Relaxed structures: amorphous SiO2/HfO2 with an oxide layer of 50% Ba and 50% Ti

Each slab has the added oxide between SiO2 below and HfO2 above. Learned potentials melted, quenched and relaxed it. DFT then relaxed only its middle, for up to 12 steps.

A slab (Ba4Hf24O108Si24Ti4), relaxed in r2SCAN:
164
Lattice="10.5 0 0 0 10.5 0 0 0 29" pbc="T T F"
O 4.413 2.258 5.072
O 3.94 5.146 5.122
O 2.058 3.404 5.261
O 4.41 7.723 5.376
O 2.868 0.084 5.533
O 1.858 6.798 5.531
O 5.436 10.142 5.463
Si 3.628 3.621 5.606
O 9.622 7.086 5.58
O 7.02 7.79 5.738
Si 4.308 0.776 5.821
O 0.536 1.276 5.77
Si 3.434 6.524 5.858
Si 5.616 8.594 6.027
O 0.703 9.109 5.951
O 10.113 3.799 6.102
Si 0.883 2.815 6.19
O 7.891 5.193 6.211
Si 0.564 7.515 6.208
Si 8.194 6.815 6.332
Si 1.424 10.497 6.269
O 8.135 2.381 6.923
Si 8.693 3.921 6.875
O 3.928 3.719 7.195
O 4.317 1.161 7.412
O 3.536 6.479 7.468
O 5.439 8.671 7.644
O 1.507 2.741 7.706
O 0.491 7.145 7.804
O 1.609 0.13 7.891
O 6.822 0.281 7.941
O 8.406 7.182 7.912
Si 4.563 2.6 8.149
Si 7.302 1.797 8.207
O 6.127 2.892 8.247
O 8.848 4.271 8.436
Si 1.221 1.483 8.694
Si 6.03 9.64 8.794
Si 9.74 7.282 8.851
Si 4.084 6.343 8.958
O 5.567 5.65 9.068
O 10.197 1.317 9.245
O 7.845 1.851 9.723
O 4.138 2.722 9.676
O 7.104 8.902 9.74
O 3.034 5.436 9.793
O 9.996 8.593 9.801
O 4.803 10.138 9.766
O 4.278 7.676 9.854
Si 8.967 4.616 9.981
O 9.607 6.09 9.98
O 1.983 1.512 10.115
Si 9.3 1.89 10.485
O 7.453 4.455 10.606
Si 6.166 5.431 10.564
O 9.804 3.448 10.704
Si 4.366 8.962 10.838
Si 3.182 2.243 10.895
O 6.725 6.742 11.249
Si 3.335 5.036 11.341
Si 7.048 8.3 11.252
O 4.98 4.791 11.49
Si 10.077 8.695 11.471
O 2.641 3.614 11.629
O 2.975 8.9 11.643
O 8.885 1.317 11.912
O 3.957 1.362 11.947
O 0.649 7.517 11.88
O 8.496 8.471 11.896
O 5.663 8.952 11.874
Ba 6.37 2.271 12.222
O 2.9 6.239 12.297
O 0.066 9.976 12.314
Si 2.158 7.676 12.498
Ba 2.377 0.262 13.674
Ti 9.256 0.387 13.723
O 2.186 8.18 13.983
O 7.628 4.274 14.367
O 8.679 9.454 14.38
O 7.905 1.512 14.539
O 5.365 2.435 14.764
O 0.073 0.747 15.005
O 2.01 2.643 15.309
Ti 7.061 2.941 15.34
O 7.406 7.231 15.579
Ba 0.243 8.092 15.587
Hf 8.109 5.59 15.969
O 3.179 0.388 16.135
Hf 3.882 2.401 16.076
Ti 0.582 2.066 16.21
O 10.053 5.844 16.231
O 3.788 4.297 16.507
Ba 6.959 9.523 16.541
O 10.006 3.361 16.715
O 6.85 4.062 16.845
O 4.725 1.579 17.756
O 9.097 8.545 17.758
O 8.707 0.868 17.941
O 1.131 1.262 17.878
O 1.608 6.442 17.897
O 4.759 9.115 17.866
O 1.462 9.181 17.947
O 5.146 6.375 18.043
Hf 10.49 5.029 18.075
Hf 3.35 5.291 18.116
O 8.285 5.768 18.126
Hf 3.26 10.325 18.069
O 1.823 3.944 18.548
Hf 10.199 10.059 18.485
Ti 6.439 5.01 18.625
O 4.685 4.114 19.147
O 6.982 3.388 19.395
O 9.99 3.413 19.402
Hf 8.457 2.04 19.524
Hf 8.534 7.486 19.469
Hf 5.019 7.859 19.494
O 6.88 8.579 19.466
Hf 5.178 2.233 19.588
Hf 1.272 2.366 19.596
Hf 1.571 7.695 19.576
O 3.187 1.266 19.843
O 3.208 8.914 19.804
O 10.327 6.179 19.866
O 3.217 6.335 20.003
O 10.244 8.742 19.988
O 10.261 0.934 20.078
O 6.715 0.977 20.057
O 6.747 6.109 20.073
O 1.491 2.144 21.675
O 4.992 2.142 21.673
O 8.492 2.142 21.673
O 1.491 7.395 21.683
O 4.99 7.393 21.678
O 8.496 7.391 21.681
O 1.493 4.869 21.875
O 4.992 4.868 21.874
O 8.495 4.866 21.873
O 1.494 10.117 21.872
O 4.994 10.116 21.87
O 8.497 10.115 21.873
Hf 3.244 0.731 22.158
Hf 6.746 0.729 22.157
Hf 10.245 0.731 22.16
Hf 3.243 5.983 22.166
Hf 6.744 5.98 22.164
Hf 10.244 5.982 22.167
Hf 1.492 3.395 23.261
Hf 4.993 3.393 23.259
Hf 8.494 3.393 23.259
Hf 1.494 8.647 23.265
Hf 4.994 8.646 23.262
Hf 8.496 8.645 23.264
O 3.245 2.1 23.629
O 6.743 2.1 23.627
O 10.241 2.099 23.632
O 10.242 7.349 23.641
O 3.249 7.351 23.638
O 6.741 7.352 23.633
O 3.242 4.541 23.689
O 6.743 4.541 23.687
O 10.243 4.54 23.689
O 3.243 9.793 23.686
O 6.745 9.793 23.685
O 10.246 9.791 23.689

A slab (Ba4Hf24O108Si24Ti4), relaxed in r2SCAN:
164
Lattice="10.5 0 0 0 10.5 0 0 0 30" pbc="T T F"
O 0.461 9.756 5.451
O 0.655 1.933 5.556
O 9.621 7.134 5.646
O 3.019 0.403 5.884
O 9.746 4.379 5.95
Si 1.363 0.512 6.06
Si 9.87 8.713 6.145
O 8.379 9.39 6.135
Si 10.28 2.947 6.541
Si 9.252 5.818 6.594
O 5.738 10.232 6.564
Si 4.124 10.233 6.941
O 7.651 5.815 7
O 3.642 8.702 7.002
O 8.962 2.128 7.079
O 4.944 6.432 7.078
Si 7.14 9.61 7.192
O 2.16 6.698 7.541
O 0.056 8.493 7.597
O 1.25 0.537 7.677
Si 3.674 7.267 7.713
Si 6.43 6.566 7.792
O 0.745 3.134 7.857
O 6.796 8.162 7.855
O 10.139 5.967 7.95
Si 0.728 7.141 8.193
O 7.773 0.113 8.305
O 4.055 0.388 8.435
Si 8.644 1.46 8.531
Si 0.999 1.764 8.713
O 6.143 5.999 9.314
O 3.961 7.389 9.308
O 10.061 1.369 9.359
O 7.766 2.38 9.594
Si 3.155 0.319 9.774
O 2.205 1.696 9.811
O 0.918 7.263 9.761
O 2.159 9.57 9.861
Si 5.219 7.002 10.301
O 5.715 8.522 10.678
Si 1.475 8.416 10.763
O 6.687 0.468 10.991
O 4.117 0.257 11.059
Si 7.131 2.024 11.099
Ba 9.403 4.831 11.308
O 8.645 7.193 11.27
Si 5.526 9.941 11.406
O 5.937 3.037 11.513
O 0.184 9.02 11.526
O 4.972 6.091 11.576
O 2.512 7.652 11.738
O 2.128 4.862 12.054
O 8.322 2.118 12.221
Si 9.702 7.856 12.209
Ti 5.758 4.68 12.524
Si 1.926 6.335 12.586
O 0.306 6.663 12.586
O 7.346 5.048 12.841
Ba 2.385 2.524 12.927
O 5.503 9.734 12.993
O 10.406 3.436 13.583
O 9.146 8.533 13.603
O 0.135 0.855 13.879
Ti 9.164 1.902 13.881
O 2.526 6.578 14.091
O 4.857 4.689 14.193
O 1.32 8.941 14.268
O 3.976 0.994 14.439
Si 4.761 10.132 14.358
Ti 10.174 9.658 14.598
O 3.834 8.84 14.835
O 8.329 0.4 14.901
Si 2.417 7.954 14.912
Si 10.048 4.189 15.02
O 9.609 5.676 14.959
O 8.868 3.025 15.386
O 5.923 9.852 15.552
Si 5.195 5.231 15.677
Ba 8.047 7.185 16.021
Si 7.18 0.336 16.104
O 0.797 3.943 16.105
O 6.728 4.821 16.149
O 5.248 6.82 16.183
O 6.582 1.797 16.314
O 10.106 9.049 16.306
O 2.31 7.719 16.503
O 4.327 4.577 16.884
Ba 3.193 2.16 17.019
Hf 4.251 8.924 17.024
Hf 7.529 3.317 17.245
O 2.59 10.058 17.302
O 7.831 10.127 17.415
O 9.194 4.268 17.622
Si 0.295 4.183 17.678
Hf 1.008 8.986 17.738
O 4.966 0.059 17.917
Hf 5.417 5.81 18.287
O 0.73 5.563 18.412
O 0.825 2.885 18.479
O 4.445 7.714 18.544
O 7.133 6.923 18.659
O 0.285 0.037 18.813
O 6.533 4.144 18.802
O 7.732 1.884 18.928
Ti 8.088 0.069 19.244
O 3.896 2.277 19.521
O 3.974 5.473 19.628
O 0.888 8.091 19.551
Hf 4.749 0.422 19.828
O 6.613 9.7 19.881
O 9 9.16 20.16
Hf 0.502 5.968 20.325
O 3.492 9.501 20.348
Hf 7.525 7.745 20.417
Hf 0.357 2.605 20.461
Hf 3.839 7.562 20.505
Hf 7.235 3.151 20.594
O 9.235 3.793 20.575
Hf 0.398 9.901 20.667
Hf 3.805 3.807 20.767
O 1.666 4.165 20.763
O 9.421 1.022 20.953
O 1.682 1.071 21.026
O 9.161 6.598 20.988
O 5.695 7.039 21.044
O 5.947 1.465 21.069
O 2.18 6.667 21.146
O 5.682 4.168 21.238
O 0.41 2.675 22.687
O 3.907 2.676 22.684
O 7.409 2.678 22.685
O 0.413 7.928 22.681
O 3.911 7.927 22.682
O 7.413 7.928 22.681
O 0.41 0.148 22.881
O 3.909 0.149 22.877
O 7.412 0.152 22.879
O 0.407 5.4 22.881
O 3.911 5.4 22.88
O 7.408 5.4 22.879
Hf 2.159 1.264 23.169
Hf 5.661 1.264 23.166
Hf 9.161 1.265 23.17
Hf 2.159 6.513 23.165
Hf 5.66 6.515 23.166
Hf 9.157 6.514 23.167
Hf 0.408 3.928 24.271
Hf 3.909 3.927 24.269
Hf 7.407 3.927 24.269
Hf 0.41 9.175 24.268
Hf 3.909 9.178 24.267
Hf 7.411 9.178 24.267
O 2.16 2.632 24.642
O 5.659 2.631 24.639
O 9.161 2.633 24.642
O 2.159 7.882 24.636
O 5.662 7.883 24.637
O 9.16 7.882 24.638
O 2.159 5.073 24.692
O 5.659 5.074 24.694
O 9.156 5.073 24.695
O 2.16 10.323 24.695
O 5.659 10.324 24.691
O 9.159 10.324 24.696

A slab (Ba4Hf24O108Si24Ti4), relaxed in r2SCAN:
164
Lattice="10.5 0 0 0 10.5 0 0 0 30" pbc="T T F"
O 3.448 8.718 5.5
O 6.03 9.548 5.629
O 0.634 7.739 5.654
O 8.596 8.468 5.988
O 4.009 0.845 6.096
Si 2.166 7.961 6.225
Si 4.506 9.771 6.211
O 7.993 0.663 6.261
O 9.42 3.087 6.379
Si 7.485 9.611 6.402
O 9.349 5.873 6.471
O 2.666 6.396 6.452
Si 9.773 7.464 6.544
O 10.472 0.589 6.645
O 3.148 3.468 6.563
Si 9.185 1.55 6.939
Si 3.411 1.947 7.158
Si 9.834 4.478 7.185
Si 2.521 4.906 7.16
O 0.948 4.583 7.333
O 1.863 9.152 7.34
Si 1.078 0.036 7.701
O 2.069 1.305 7.817
O 4.611 9.432 7.808
O 7.209 9.273 7.965
O 10.144 7.732 8.121
O 8.902 1.745 8.539
O 4.399 2.02 8.456
O 3.348 5.159 8.517
O 9.188 4.302 8.673
Si 5.838 8.989 8.763
O 0.243 10.16 9.041
O 5.655 7.423 9.151
Si 10.307 8.65 9.463
Si 9.105 2.946 9.594
Si 3.576 5.21 10.115
O 5.83 9.887 10.105
O 0.962 8.046 10.395
O 8.973 8.692 10.379
Ba 5.393 2.185 10.523
O 10.451 2.994 10.518
O 5.182 5.337 10.5
Si 5.883 6.779 10.619
O 7.949 2.699 10.705
O 2.866 6.447 10.838
O 3.216 3.863 10.968
O 0.444 5.544 11.044
O 7.396 6.78 11.15
Si 1.366 6.853 11.397
Si 5.746 9.361 11.636
Si 0.118 4.112 11.695
O 5.12 7.842 11.658
Si 8.295 8.061 11.721
O 7.229 9.248 12.219
O 4.796 10.418 12.325
Ti 8.257 2.635 12.643
Si 2.883 3.557 12.559
O 9.298 4.212 12.634
O 3.444 2.043 12.727
O 1.28 3.58 12.68
O 1.396 7.191 12.939
O 9.181 7.707 12.955
O 6.703 2.855 13.112
Si 3.581 0.514 13.264
O 2.32 10.089 13.271
O 3.462 4.595 13.643
O 9.094 1.375 13.904
Ba 3.577 7.734 13.999
Ba 0.027 9.506 14.312
O 4.327 0.437 14.711
Ba 9.884 5.948 14.776
Si 8.75 1.708 15.48
Ti 2.928 4.375 15.505
O 2.081 6.135 15.518
O 8.914 3.311 15.639
O 1.351 3.485 15.616
O 4.008 2.866 15.671
O 7.385 0.877 15.762
Si 3.981 1.331 15.999
O 1.774 8.719 16.395
O 9.594 8.107 16.505
O 2.553 0.823 16.613
O 4.186 7.77 16.61
O 9.845 1.278 16.67
Ti 0.011 3.243 16.804
Si 6.699 0.245 17.081
O 5.144 0.964 17.103
O 3.643 5.093 17.077
Ti 2.695 6.855 17.11
O 6.486 9.164 17.099
O 10.191 4.952 17.218
Si 2.127 9.94 17.354
Hf 10.099 8.228 18.303
O 7.389 0.888 18.397
Hf 5.123 8.27 18.374
O 0.881 10.168 18.436
O 1.211 6.856 18.506
O 3.254 9.562 18.451
O 0.785 2.865 18.564
O 6.123 6.415 18.608
O 3.492 3.008 18.73
O 8.89 3.106 18.805
O 5.97 3.21 18.838
O 3.686 6.777 18.873
Hf 4.613 4.808 18.972
Hf 9.785 1.186 19.076
Hf 4.812 1.501 19.173
Hf 9.889 4.88 19.218
O 8.992 6.751 19.182
O 9.002 9.673 19.297
O 5.456 10.042 19.345
Hf 2.083 2.996 20.195
Hf 7.402 3.06 20.282
Hf 7.253 6.428 20.273
Hf 7.269 10.203 20.268
O 3.23 1.208 20.424
O 3.187 4.824 20.404
Hf 2.252 6.754 20.355
Hf 2.171 9.909 20.36
O 8.452 4.773 20.637
O 6.556 8.274 20.623
O 0.684 1.284 20.651
O 8.534 1.36 20.651
O 0.739 4.795 20.664
O 5.91 4.887 20.743
O 0.768 8.347 20.679
O 6.015 1.47 20.8
O 3.34 8.382 20.787
O 1.885 3.094 22.408
O 7.135 3.083 22.409
O 1.888 6.582 22.402
O 7.137 6.586 22.406
O 1.887 10.085 22.407
O 7.138 10.079 22.408
O 4.61 3.083 22.601
O 9.858 3.088 22.599
O 4.612 6.583 22.599
O 9.861 6.585 22.596
O 4.612 10.082 22.599
O 9.863 10.088 22.601
Hf 0.476 1.339 22.891
Hf 5.726 1.332 22.892
Hf 0.478 4.837 22.889
Hf 5.727 4.834 22.891
Hf 0.478 8.334 22.887
Hf 5.73 8.332 22.892
Hf 3.141 3.084 23.99
Hf 8.392 3.085 23.992
Hf 3.142 6.582 23.987
Hf 8.395 6.583 23.989
Hf 3.143 10.082 23.989
Hf 8.393 10.083 23.99
O 1.849 1.34 24.361
O 4.289 1.331 24.414
O 7.098 1.334 24.362
O 9.54 1.336 24.417
O 1.85 4.84 24.364
O 4.292 4.833 24.415
O 7.101 4.837 24.362
O 9.542 4.835 24.415
O 1.851 8.334 24.358
O 4.292 8.332 24.415
O 7.102 8.335 24.365
O 9.543 8.333 24.411

A slab (Ba4Hf24O108Si24Ti4), relaxed in r2SCAN:
164
Lattice="10.5 0 0 0 10.5 0 0 0 29" pbc="T T F"
O 6.463 9.793 5.129
O 0.962 0.732 5.182
O 8.982 10.395 5.189
O 3.79 0.089 5.41
O 9.45 2.54 5.43
O 8.366 7.775 5.367
O 7.145 3.904 5.509
O 9.337 5.275 5.739
Si 7.912 9.303 5.708
Si 9.97 1.032 5.79
O 4.889 5.607 5.813
O 4.597 8.189 5.857
Si 2.286 0.317 6.046
Si 5.062 9.721 5.967
O 4.737 3.018 6.053
Si 8.681 3.822 6.077
Si 5.747 4.28 6.244
Si 9.066 6.73 6.421
Si 4.341 6.861 6.718
O 0.046 7.358 6.751
O 1.889 9.407 6.758
O 2.49 1.681 6.92
O 2.732 6.909 7.063
Si 3.699 2.698 7.242
Si 1.471 7.931 7.315
O 7.829 9.237 7.341
O 9.979 0.842 7.406
O 5.452 10.163 7.506
O 8.748 3.639 7.697
O 8.011 6.479 7.681
O 3.157 4.156 7.783
O 6.177 4.528 7.795
O 5.326 6.929 8.027
O 0.675 4.201 8.421
Si 6.609 5.971 8.402
Si 6.807 9.943 8.396
O 4.516 2.015 8.461
O 7.734 0.711 8.912
Si 9.371 0.757 8.899
O 1.234 8.098 8.885
Si 9.745 3.684 8.955
Si 2.16 4.215 9.044
O 9.742 2.185 9.638
O 6.387 9.126 9.703
O 9.979 9.977 9.71
O 2.462 2.892 9.922
Si 3.948 2.101 10.025
O 2.325 5.503 10.02
O 6.867 6.003 9.958
O 9.309 4.766 10.066
Si 0.392 8.673 10.115
O 9.975 7.416 10.663
O 3.702 0.8 10.827
O 4.91 3.209 10.865
Si 9.676 5.894 11.177
O 4.231 8.582 11.166
O 1.497 9.142 11.19
Si 5.78 9.121 11.245
Si 6.821 6.324 11.528
Si 2.107 5.553 11.634
O 6.622 7.851 11.937
O 0.507 5.321 11.954
Si 2.843 8.561 11.992
O 5.554 5.504 12.078
O 8.323 5.912 12.102
O 6.161 10.383 12.084
Si 4.685 4.135 12.187
Ba 7.555 1.77 12.3
O 3.065 4.441 12.342
O 2.497 6.966 12.255
Ba 1.913 1.147 12.703
O 9.749 0.915 13.323
O 2.787 9.253 13.403
O 5.252 3.478 13.529
O 7.386 0.954 14.811
O 3.896 0.97 14.882
O 7.43 4.839 14.91
Hf 9.617 0.841 15.225
O 1.273 0.885 15.226
Ti 5.661 4.31 15.231
Ba 2.207 7.626 15.296
Ba 7.592 7.913 15.3
Ti 5.724 0.787 15.523
O 4.716 5.73 15.677
O 9.789 2.821 15.79
Ti 9.001 4.477 15.756
O 9.963 5.965 15.8
O 5.603 9.48 15.778
Si 2.697 0.704 15.962
O 5.359 2.682 15.971
O 9.641 9.514 16.062
O 2.933 9.761 16.668
O 2.894 1.645 17.329
O 5.544 0.77 17.546
O 8.39 1.192 17.494
O 8.604 4.447 17.545
O 6.045 7.587 17.53
O 6.005 4.366 17.588
O 3.484 7.556 17.615
O 0.742 7.825 17.593
O 3.441 4.347 17.738
O 8.741 7.742 17.719
Hf 4.791 9.251 17.669
O 0.374 0.682 17.766
O 0.595 4.292 17.765
Ti 10.068 9.373 17.949
Hf 9.995 2.517 18.022
Hf 4.707 2.691 17.958
Hf 4.765 5.97 17.973
Hf 10.101 6.115 18.008
Hf 2.039 0.771 19.12
Hf 7.293 0.798 19.075
Hf 2.076 4.271 19.201
Hf 7.332 4.319 19.196
Hf 2.17 7.826 19.17
Hf 7.358 7.766 19.165
O 6.264 9.501 19.183
O 6.223 2.55 19.351
O 1.039 6.107 19.437
O 0.97 9.491 19.387
O 3.529 9.611 19.45
O 0.974 2.486 19.459
O 6.233 6.032 19.486
O 8.807 9.631 19.456
O 3.5 2.504 19.639
O 8.759 2.658 19.613
O 8.793 5.991 19.608
O 3.542 6.05 19.657
O 2.385 0.811 21.272
O 7.638 0.816 21.258
O 2.386 4.3 21.279
O 7.638 4.312 21.258
O 2.388 7.798 21.272
O 7.641 7.81 21.256
O 4.909 0.812 21.456
O 10.163 0.812 21.468
O 4.911 4.31 21.462
O 10.164 4.311 21.471
O 4.912 7.809 21.452
O 10.166 7.813 21.463
Hf 9.049 6.062 21.746
Hf 3.795 9.559 21.749
Hf 9.05 9.562 21.747
Hf 3.791 2.56 21.758
Hf 9.048 2.562 21.75
Hf 3.794 6.058 21.757
Hf 6.379 0.813 22.841
Hf 6.383 4.313 22.843
Hf 6.382 7.812 22.838
Hf 1.131 0.808 22.859
Hf 1.129 4.307 22.863
Hf 1.131 7.808 22.857
O 2.422 2.553 23.236
O 7.67 2.566 23.215
O 2.421 6.057 23.231
O 7.67 6.066 23.21
O 2.422 9.554 23.22
O 7.67 9.563 23.208
O 5.23 2.562 23.277
O 10.479 2.56 23.287
O 5.231 6.066 23.277
O 10.478 6.063 23.283
O 5.231 9.562 23.271
O 10.48 9.56 23.285

A slab (Ba4Hf24O108Si24Ti4), relaxed in r2SCAN:
164
Lattice="10.5 0 0 0 10.5 0 0 0 30" pbc="T T F"
O 3.967 4.629 5.454
O 3.258 1.998 5.689
O 1.226 3.705 5.745
O 4.621 7.228 5.787
Si 2.859 3.557 6.049
O 6.643 5.344 6.117
Si 5.016 5.669 6.201
O 9.648 1.973 6.517
O 9.304 4.615 6.497
O 6.356 9.007 6.451
O 3.869 9.921 6.506
O 8.404 7.239 6.555
Si 10.417 3.417 6.728
Si 4.815 8.59 6.721
O 8.76 9.915 6.678
Si 3.644 0.997 6.936
Si 8.084 5.656 6.882
Si 7.81 8.662 7.083
Si 8.967 0.831 7.466
O 5.014 1.647 7.524
O 2.965 3.715 7.66
O 4.716 5.544 7.779
O 7.546 1.38 8.024
O 2.458 1.23 8.078
O 0.539 3.223 8.246
O 4.599 8.04 8.25
O 2.336 6.853 8.434
O 8.011 5.58 8.51
Si 2.073 2.758 8.613
Si 6.07 1.26 8.671
Si 3.93 6.607 8.676
O 7.625 8.585 8.716
O 9.85 0.458 8.76
O 5.637 10.237 9.04
O 10.43 6.488 9.234
O 0.984 8.976 9.326
Si 1.239 7.381 9.527
Si 6.309 8.899 9.612
Si 9.043 5.776 9.779
O 5.831 2.241 9.915
Si 0.113 10.207 9.989
O 2.324 2.978 10.162
O 4.221 6.335 10.22
O 1.148 0.708 10.73
O 9.425 4.444 10.667
O 8.216 6.699 10.8
O 1.863 7.11 11.015
O 6.059 8.352 10.994
O 9.553 9.715 11.127
O 3.736 1.103 11.227
Si 5.23 1.726 11.326
Si 2.25 1.766 11.261
Si 3.319 6.587 11.546
O 6.206 0.531 11.788
Si 9.624 4.316 12.303
O 3.285 5.158 12.296
O 5.29 2.953 12.37
Si 7.91 6.727 12.389
O 3.903 7.675 12.595
O 1.9 2.373 12.685
O 0.64 4.627 12.737
Si 9.323 9.443 12.75
O 6.394 6.625 12.901
O 8.606 5.392 13.016
O 8.686 7.987 12.984
O 9.112 2.989 13.079
Si 6.509 0.05 13.301
Ti 2.312 4.208 13.442
O 8.138 10.446 13.366
Si 5.291 7.63 13.509
O 0.173 9.613 13.575
O 5.822 9.157 13.729
Si 5.16 2.744 13.985
O 5.752 1.189 14.24
Ba 0.245 1.414 14.498
O 3.649 3.039 14.462
O 6.146 3.685 14.833
Hf 8.114 3.464 14.86
O 2.09 5.36 14.862
O 4.799 7.066 14.92
Ba 2.205 8.493 15.081
O 8.485 1.83 15.684
O 8.888 4.751 16.093
O 1.793 0.597 16.364
O 7.242 7.264 16.524
Ti 2.091 5.391 16.692
Hf 5.246 6.917 16.902
O 4.028 8.508 16.967
O 1.391 3.8 17.141
O 3.857 5.382 17.084
O 1.052 6.916 17.072
Ba 4.026 2.413 17.176
Ba 7.682 9.964 17.391
Hf 8.32 5.933 17.522
O 10.463 9.396 17.611
Ti 0.96 0.438 17.893
O 5.246 0.135 18.403
O 6.579 5.425 18.377
O 9.988 1.638 18.558
Ti 0.802 7.998 18.607
O 9.362 7.333 18.675
O 5.755 7.929 18.724
O 6.1 2.538 18.761
O 2.099 1.795 18.88
O 2.677 7.366 18.922
O 2.038 9.721 18.927
Hf 0.617 3.48 19.017
Hf 4.057 9.085 18.972
O 9.589 4.806 19.13
O 1.925 4.724 19.745
O 7.654 0.149 19.963
Hf 6.189 3.962 20.105
Hf 5.797 1.063 20.178
O 4.698 5.398 20.351
Hf 6.117 6.93 20.414
Hf 9.266 1.175 20.456
Hf 2.828 6.245 20.499
Hf 9.29 6.399 20.493
O 3.999 0.039 20.575
Hf 2.103 0.795 20.606
O 0.718 7.314 20.57
O 0.331 10.421 20.661
O 7.516 5.383 20.771
O 0.633 2.543 20.907
O 7.68 2.626 20.923
O 4.667 2.719 20.901
O 4.306 7.913 20.904
O 7.859 7.866 20.923
O 2.51 1.431 22.556
O 6.007 1.432 22.554
O 9.505 1.43 22.551
O 2.51 6.681 22.554
O 6.003 6.681 22.556
O 9.508 6.68 22.551
O 2.511 3.958 22.747
O 6.004 3.958 22.748
O 9.509 3.955 22.746
O 2.51 9.207 22.747
O 6.006 9.209 22.746
O 9.508 9.207 22.746
Hf 0.76 2.842 23.034
Hf 4.257 2.84 23.038
Hf 7.757 2.842 23.036
Hf 0.758 8.093 23.033
Hf 4.258 8.09 23.037
Hf 7.757 8.093 23.035
Hf 2.51 0.176 24.138
Hf 6.009 0.178 24.138
Hf 9.509 0.18 24.136
Hf 2.51 5.427 24.138
Hf 6.007 5.426 24.14
Hf 9.509 5.427 24.135
O 0.754 1.473 24.508
O 4.262 1.471 24.514
O 7.76 1.472 24.511
O 0.755 6.721 24.505
O 4.258 6.72 24.512
O 7.76 6.718 24.506
O 0.761 4.279 24.561
O 4.256 4.277 24.569
O 7.757 4.277 24.562
O 0.761 9.531 24.559
O 4.259 9.528 24.565
O 7.757 9.529 24.561

A slab (Ba4Hf24O108Si24Ti4), relaxed in r2SCAN:
164
Lattice="10.5 0 0 0 10.5 0 0 0 30" pbc="T T F"
O 2.502 4.258 5.406
O 5.231 5.897 5.628
O 10.445 3.09 5.825
Si 3.899 4.96 6.056
O 7.493 2.953 6.25
O 7.966 6.501 6.285
Si 1.437 3.488 6.419
O 4.702 3.563 6.383
Si 9.06 3.06 6.765
Si 6.396 6.218 6.772
O 0.376 6.528 6.798
O 3.147 6.063 7.029
O 2.119 2.193 7.083
Si 6.14 3.351 7.133
Si 9.309 6.097 7.168
O 9.16 4.525 7.41
O 5.918 7.503 7.628
O 6.425 4.864 7.71
Si 1.668 5.991 7.719
O 9.197 1.808 7.799
O 1.319 4.409 7.779
O 5.834 2.175 8.202
O 3.481 0.656 8.448
O 5.696 10.062 8.367
Si 2.323 1.757 8.636
O 9.209 6.753 8.616
Si 6.169 8.598 8.788
Si 5.029 0.92 8.867
O 7.749 8.847 8.979
O 0.892 1.212 9.158
O 1.892 6.64 9.198
Si 9.854 1.72 9.281
O 3.03 2.82 9.668
Si 8.569 7.686 9.79
O 9.079 0.424 9.854
O 9.584 2.974 10.214
Ba 7.473 4.34 10.249
O 5.561 8.25 10.313
O 5.071 1.271 10.446
O 7.683 6.744 10.675
O 9.59 8.508 10.736
Si 2.022 6.574 10.812
Si 3.792 2.141 10.956
Si 9.588 10.074 11.094
O 2.466 8.088 11.201
O 2.999 5.486 11.543
O 0.609 10.338 11.472
O 0.619 6.258 11.637
O 2.741 1.224 11.691
Si 5.867 7.868 11.91
O 4.32 3.237 11.971
O 8.624 0.116 12.332
O 5.9 6.3 12.315
Si 1.568 0.54 12.532
O 6.902 3.87 12.656
Si 2.912 8.421 12.728
O 4.513 8.391 12.74
O 7.034 8.666 12.773
Ti 3.323 4.305 13.02
Si 0.885 6.267 13.239
O 2.35 9.827 13.339
Si 6.221 5.126 13.377
O 0.759 1.456 13.533
Si 8.091 9.624 13.519
Ba 8.982 2.707 13.586
O 2.061 7.325 13.633
O 1.46 4.822 13.774
O 4.679 4.885 13.998
O 9.989 6.426 14.031
O 9.551 8.983 13.984
O 2.976 2.949 14.506
O 7.587 0.069 14.75
O 7.065 5.396 14.696
Si 9.559 7.678 14.974
Ti 1.659 3.77 15.419
O 8.142 7.772 15.635
Ba 0.864 0.097 15.702
O 0.175 2.876 15.946
O 0.211 7.822 16.098
O 8.01 2.162 16.169
Ba 5.051 2.887 16.192
Si 7.762 0.534 16.364
O 5.634 7.776 16.428
Hf 7.218 6.255 16.495
O 2.617 7.461 16.692
O 2.49 4.375 16.848
O 8.875 5.141 16.766
O 5.438 5.27 17.039
O 9.061 10.332 17.048
O 6.371 0.328 17.196
Ti 4.334 7.028 17.24
O 2.699 10.406 17.336
Hf 9.248 3.372 17.441
Si 1.15 7.441 17.358
O 0.962 6.175 18.334
O 0.774 8.604 18.503
O 7.131 6.481 18.574
O 0.537 3.523 18.7
O 7.404 3.631 18.659
O 4.224 8.476 18.66
O 9.111 1.769 18.764
O 4.191 3.419 18.798
O 3.983 5.972 18.882
Hf 2.293 4.585 18.977
Ti 2.413 9.943 18.955
Hf 5.75 9.933 18.986
Hf 5.867 4.909 19.139
O 7.632 9.175 19.104
Hf 9.46 10.201 19.196
O 0.939 0.519 19.43
O 3.825 0.418 19.676
O 6.14 1.12 20
Hf 0.31 2.271 20.329
Hf 7.754 2.358 20.313
O 9.312 6.326 20.336
Hf 0.54 7.227 20.339
Hf 7.65 7.435 20.303
Hf 4.309 2.208 20.373
Hf 4.034 7.342 20.433
O 2.329 3.145 20.63
O 2.2 5.989 20.576
O 5.848 6.242 20.683
O 2.373 8.666 20.711
O 9.559 8.783 20.73
O 5.886 3.528 20.818
O 5.707 8.801 20.777
O 9.198 0.875 20.86
O 9.332 3.542 20.877
O 0.592 2.352 22.459
O 4.09 2.352 22.459
O 7.592 2.355 22.458
O 0.593 7.603 22.461
O 4.091 7.603 22.462
O 7.595 7.604 22.461
O 0.598 4.88 22.655
O 4.097 4.879 22.655
O 7.597 4.881 22.653
O 0.596 10.128 22.655
O 4.096 10.128 22.655
O 7.596 10.13 22.652
Hf 2.346 3.764 22.945
Hf 5.847 3.766 22.942
Hf 9.347 3.766 22.943
Hf 2.345 9.015 22.947
Hf 5.846 9.016 22.944
Hf 9.346 9.016 22.945
Hf 0.596 1.101 24.043
Hf 4.097 1.101 24.043
Hf 7.597 1.102 24.041
Hf 4.098 6.349 24.045
Hf 0.598 6.351 24.045
Hf 7.598 6.351 24.044
O 2.343 2.394 24.418
O 5.844 2.396 24.414
O 9.344 2.396 24.414
O 2.343 7.644 24.42
O 5.844 7.645 24.417
O 9.346 7.645 24.418
O 2.349 5.202 24.47
O 5.849 5.204 24.469
O 9.347 5.204 24.468
O 2.347 10.453 24.469
O 5.848 10.454 24.468
O 9.346 10.454 24.468
